Relaxed surfaces of La3BiO6 (R-3)

Miller indices refer to the conventional cell with roughly a = 10.3 Å, c = 12.0 Å. A slab's termination, or an adsorbate's site, needn't be the most stable one. Unless it was free, the lattice is the bulk crystal's, which may come from another functional.

A (10-11) slab (8 Bi, 24 La and 48 O atoms), relaxed in r2SCAN:
80
Lattice="7.1352 0 0 0.4638 14.2629 0 0 0 29.8949" pbc="T T F"
Bi 0.122 0.446 7.528
O 1.955 1.07 8.114
O 6.321 2.198 8.07
La 3.975 2.197 8.384
O 3.144 7.463 8.413
La 5.21 8.205 8.724
O 7.402 9.094 8.749
O 4.964 10.555 9.282
O 7.488 13.668 9.321
O 4.49 4.011 9.503
La 7.203 11.179 9.528
La 6.862 4.178 9.718
O 6.721 6.477 9.842
La 1.756 7.813 10.011
O 3.981 1.035 10.238
La 1.682 0.479 10.74
O 1.648 3.078 10.833
O 1.856 10.19 10.849
O 4.262 8.379 10.952
Bi 3.952 10.507 11.275
Bi 3.67 3.578 11.607
O 6.508 11.715 11.685
La 5.658 13.939 11.746
O 6.177 4.391 11.855
La 5.522 6.705 12.046
O 3.357 13.256 12.045
O 3.314 5.586 12.1
O 7.12 0.979 12.231
O 0.326 7.958 12.908
La 0.713 10.394 13.169
La 0.425 3.157 13.258
O 3.026 10.409 13.688
O 2.735 3.226 13.792
O 5.248 14.195 14.153
O 4.789 7.139 14.284
La 2.941 5.628 14.528
La 3.34 12.71 14.474
O 0.572 5.156 14.695
O 0.905 12.181 14.775
Bi 6.952 0.105 14.89
Bi 7.087 7.505 15.005
O 6.462 9.692 15.12
O 6.331 2.455 15.2
La 3.962 1.983 15.367
La 4.027 9.163 15.42
O 2.114 0.471 15.611
O 2.119 7.679 15.742
O 4.169 4.385 16.103
O 4.342 11.464 16.207
La 6.478 4.453 16.637
La 6.654 11.48 16.726
O 7.041 13.916 16.987
O 6.919 6.632 17.664
La 1.381 0.905 17.849
O 3.59 2.025 17.795
O 4.01 8.617 17.85
O 0.726 3.219 18.04
La 1.709 7.935 18.149
O 0.859 10.159 18.21
Bi 3.233 4.032 18.288
Bi 3.415 11.367 18.62
O 3.105 13.494 18.943
O 5.512 11.683 19.046
O 5.255 4.532 19.062
La 5.221 7.132 19.155
O 2.922 6.576 19.657
La 5.611 14.06 19.884
O 0.182 1.134 20.053
La 7.177 3.432 20.177
O 2.413 3.6 20.391
La 7.3 10.694 20.367
O 7.014 8.206 20.574
O 2.404 11.319 20.613
O 7.1 12.78 21.146
La 2.157 13.668 21.171
O 3.76 0.147 21.482
La 2.929 5.414 21.511
O 0.582 5.412 21.825
O 4.948 6.54 21.781
Bi 6.781 7.165 22.366

A (0001) slab (20 Bi, 60 La and 120 O atoms), relaxed in r2SCAN with the first 78 atoms held:
200
Lattice="10.2534 0 0 0 17.7594 0 0 0 35.557" pbc="T T F"
O 9.147 4.5 14.249
O 1.783 5.671 14.249
O 9.577 7.588 14.249
O 4.02 13.38 14.249
O 6.909 14.551 14.249
O 4.451 16.468 14.249
La 3.566 0.947 14.298
La 7.65 2.614 14.298
La 4.164 5.318 14.298
La 8.692 9.827 14.298
La 2.524 11.494 14.298
La 9.291 14.198 14.298
O 8.153 0.255 14.936
O 1.271 1.692 14.936
O 5.956 6.933 14.936
O 3.026 9.134 14.936
O 6.398 10.571 14.936
O 0.83 15.813 14.936
Bi 0 5.92 15.787
Bi 5.127 14.799 15.787
O 3.856 1.268 16.637
O 7.227 2.705 16.637
O 4.297 4.906 16.637
O 8.982 10.148 16.637
O 2.101 11.585 16.637
O 9.424 13.786 16.637
La 7.73 0.345 17.276
La 1.561 2.013 17.276
O 0.676 4.252 17.325
O 8.471 6.168 17.325
La 6.089 6.521 17.276
O 1.107 7.339 17.325
La 2.603 9.225 17.276
La 6.688 10.893 17.276
O 5.803 13.131 17.325
O 3.344 15.048 17.325
La 0.963 15.401 17.276
O 6.233 16.219 17.325
Bi 5.127 2.96 17.778
Bi 0 11.84 17.778
O 9.577 1.668 18.232
O 4.02 7.46 18.232
O 6.909 8.631 18.232
O 4.451 10.548 18.232
O 9.147 16.34 18.232
O 1.783 17.511 18.232
La 8.692 3.907 18.281
La 2.524 5.574 18.281
La 9.291 8.278 18.281
La 3.566 12.787 18.281
La 7.65 14.454 18.281
La 4.164 17.158 18.281
O 5.956 1.013 18.92
O 3.026 3.215 18.92
O 6.398 4.652 18.92
O 0.83 9.893 18.92
O 8.153 12.094 18.92
O 1.271 13.531 18.92
Bi 0 0 19.77
Bi 5.127 8.88 19.77
O 8.982 4.228 20.621
O 2.101 5.665 20.621
O 9.424 7.866 20.621
O 3.856 13.108 20.621
O 7.227 14.545 20.621
O 4.297 16.746 20.621
O 8.471 0.249 21.308
La 6.089 0.602 21.259
O 1.107 1.42 21.308
La 2.603 3.305 21.259
La 6.688 4.973 21.259
O 5.803 7.211 21.308
O 3.344 9.128 21.308
La 0.963 9.481 21.259
O 6.233 10.299 21.308
La 7.73 12.185 21.259
La 1.561 13.853 21.259
O 0.676 16.091 21.308
Bi 10.226 0.013 7.667
O 8.539 0.227 8.852
O 1.005 1.348 8.855
O 0.632 16.207 8.85
O 9.1 4.318 9.133
O 1.917 5.651 9.075
O 9.506 7.639 9.071
O 4.004 13.329 9.124
O 6.972 14.639 9.166
O 4.358 16.55 9.182
La 2.535 3.446 9.345
O 6.326 10.409 9.324
La 1.693 13.823 9.344
La 5.995 0.468 9.356
O 5.858 7.075 9.357
O 3.208 9.134 9.355
La 0.946 9.346 9.449
La 7.62 12.249 9.44
La 6.807 5.032 9.472
O 3.941 1.51 9.975
Bi 0 5.957 10.133
O 1.767 11.612 10.078
O 9.624 13.615 10.064
O 6.9 2.59 10.222
O 4.462 4.56 10.221
La 3.662 6.986 10.202
La 7.499 8.554 10.208
La 4.222 11.066 10.191
Bi 5.124 14.75 10.224
La 9.269 2.32 10.293
O 9.142 10.487 10.304
La 8.731 15.762 10.286
La 2.464 17.442 10.273
O 1.078 3.37 11.01
O 2.394 15.125 11.002
O 6.739 16.979 11.018
O 7.894 6.159 11.084
O 1.388 7.841 11.075
O 6.123 12.639 11.074
Bi 5.11 2.947 11.802
Bi 10.25 11.838 11.796
O 9.369 1.902 12.649
O 3.912 7.185 12.642
O 7.195 8.668 12.642
O 4.27 10.772 12.617
O 9.05 16.049 12.62
O 2.091 17.588 12.611
O 6.189 4.324 13.208
O 0.656 10.224 13.248
La 0.977 3.51 13.326
La 7.698 6.31 13.336
La 1.61 7.946 13.331
O 8.517 12.075 13.307
La 6.078 12.385 13.345
La 2.543 15.15 13.333
La 6.724 16.851 13.342
O 5.793 1.313 13.414
O 3.376 3.216 13.372
O 1.107 13.249 13.451
Bi 5.122 8.877 13.739
Bi 0.001 0.004 13.773
Bi -0.001 5.916 21.784
Bi 5.131 14.803 21.818
O 4.46 4.607 22.143
O 9.147 10.43 22.106
La 9.276 2.41 22.231
O 6.877 2.704 22.185
La 3.53 6.828 22.215
La 7.711 8.529 22.224
La 4.175 11.294 22.212
O 1.736 11.604 22.25
La 8.643 15.733 22.226
La 2.555 17.369 22.221
O 4.064 1.596 22.349
O 9.598 13.455 22.309
O 0.885 4.017 22.908
O 8.162 6.091 22.946
O 1.203 7.631 22.937
O 5.984 12.907 22.94
O 3.058 15.011 22.915
O 6.341 16.494 22.915
Bi 5.144 2.973 23.755
Bi 0.003 11.841 23.761
O 9.175 2.55 24.547
O 3.514 6.7 24.539
O 4.131 11.04 24.483
O 8.865 15.838 24.482
O 2.36 17.52 24.473
O 7.859 8.554 24.555
O 5.791 1.36 25.336
O 3.354 3.33 25.335
La 0.984 3.6 25.264
La 7.789 6.238 25.284
La 1.523 7.917 25.271
Bi 5.13 8.929 25.333
O 1.111 13.192 25.253
La 2.754 15.125 25.349
La 6.031 12.613 25.366
La 6.592 16.693 25.355
Bi 0 17.722 25.424
O 0.63 10.064 25.493
O 8.486 12.068 25.479
O 6.312 4.41 25.582
La 3.447 0.887 26.085
La 2.633 11.431 26.116
La 9.308 14.333 26.108
La 7.719 2.474 26.212
La 4.258 5.451 26.201
La 8.561 9.856 26.213
O 3.928 13.271 26.233
O 7.045 14.546 26.202
O 4.396 16.604 26.2
O 1.153 1.601 26.424
O 5.895 7.129 26.375
O 3.282 9.04 26.391
O 6.25 10.35 26.433
O 8.336 0.269 26.482
O 0.748 16.04 26.486
O 9.249 4.571 26.702
O 1.714 5.693 26.705
O 9.621 7.472 26.707
Bi 0.028 5.907 27.89
